Relaxed structures: V2MoO6

Films of V2MoO6 were cut with (001), (100) or (101) faces. Each has the bulk's composition, and bare surfaces. Indices refer to the conventional cell of the ordered crystal (P42/mnm). On the tetragonal axes of the simpler crystal in which V and Mo aren't told apart, (001) is of the type {001}, (100) is of the type {100} and (101) is of the type {301}. The in-plane lattice was held at the bulk's, and all atoms relaxed.

V2MoO6 (P42/mnm), relaxed in PBEsol:
{"group": "P4_2/mnm", "cell": {"a": 4.663, "c": 8.228}, "sites": [["Mo", "2a", 0, 0, 0], ["O", "4f", 0.1994, 0.8006, 0.5], ["O", "8j", 0.2128, 0.7872, 0.1709], ["V", "4e", 0, 0, 0.3229]]}

The (001) surface of V2MoO6 (P42/mnm), 8.2 Å film, relaxed in PBEsol:
18
Lattice="4.6627 0 0 0 4.6627 0 0 0 20.0318" pbc="T T F"
O 1.259 1.259 6.509
O 3.404 3.404 6.509
V 0 0 6.928
Mo 2.331 2.331 7.658
O 3.676 0.987 8.061
O 0.987 3.676 8.061
O 1.42 1.42 9.254
O 3.243 3.243 9.254
V 0 0 9.371
V 2.331 2.331 10.661
O 3.752 0.911 10.778
O 0.911 3.752 10.778
O 1.344 1.344 11.971
O 3.318 3.318 11.971
Mo 0 0 12.374
V 2.331 2.331 13.104
O 3.59 1.073 13.522
O 1.073 3.59 13.522

The (100) surface of V2MoO6 (P42/mnm), 9.3 Å film, spin-polarized, relaxed in PBEsol:
36
Lattice="4.6627 0 0 0 8.2305 0 0 0 21.9769" pbc="T T F"
O 2.757 2.751 6.369
O 2.757 5.479 6.369
O 3.117 0 6.6
V 2.498 1.401 7.507
V 2.498 6.83 7.507
Mo 2.465 4.115 7.683
O 1.329 0 8.231
O 1.291 2.707 8.314
O 1.291 5.523 8.314
O 3.679 1.427 8.831
O 3.679 6.803 8.831
O 3.802 4.115 8.873
Mo 0.083 0 9.812
V 0.143 2.617 9.862
V 0.143 5.614 9.862
O 1.088 4.115 10.696
O 1.175 1.378 10.767
O 1.175 6.853 10.767
O 3.506 2.738 11.21
O 3.506 5.493 11.21
O 3.419 0 11.281
V 2.475 1.498 12.115
V 2.475 6.732 12.115
Mo 2.415 4.115 12.165
O 1.471 0 13.104
O 1.347 2.688 13.146
O 1.347 5.543 13.146
O 3.623 1.408 13.663
O 3.66 4.115 13.746
O 3.623 6.822 13.663
Mo 0.134 0 14.294
V 0.167 2.715 14.47
V 0.167 5.516 14.47
O 0.785 4.115 15.377
O 0.426 1.364 15.608
O 0.426 6.866 15.608

The (101) surface of V2MoO6 (P42/mnm), 8.1 Å film, relaxed in PBEsol:
36
Lattice="9.4595 0 0 0 4.6627 0 0 0 20.1701" pbc="T T F"
O 1.322 2.926 6.217
O 6.052 4.068 6.217
O 3.293 1.115 6.713
O 8.023 1.216 6.713
V 9.363 2.338 7.116
V 4.633 4.656 7.116
Mo 6.996 0.048 7.815
Mo 2.267 2.283 7.815
O 4.031 3.31 8.011
O 8.761 3.684 8.011
O 5.437 1.091 8.302
O 0.707 1.241 8.302
O 6.51 3.319 9.138
O 1.78 3.675 9.138
O 7.889 0.927 9.488
O 3.159 1.405 9.488
V 4.876 2.437 9.643
V 0.146 4.557 9.643
V 2.423 0.106 10.527
V 7.153 2.225 10.527
O 8.869 3.258 10.682
O 4.139 3.736 10.682
O 0.789 0.988 11.032
O 5.518 1.344 11.032
O 1.861 3.422 11.868
O 6.591 3.572 11.868
O 3.267 0.979 12.159
O 7.997 1.352 12.159
Mo 0.302 2.379 12.356
Mo 5.032 4.615 12.356
V 7.395 0.007 13.054
V 2.665 2.325 13.054
O 4.005 3.446 13.457
O 8.735 3.548 13.457
O 5.976 0.595 13.953
O 1.246 1.737 13.953
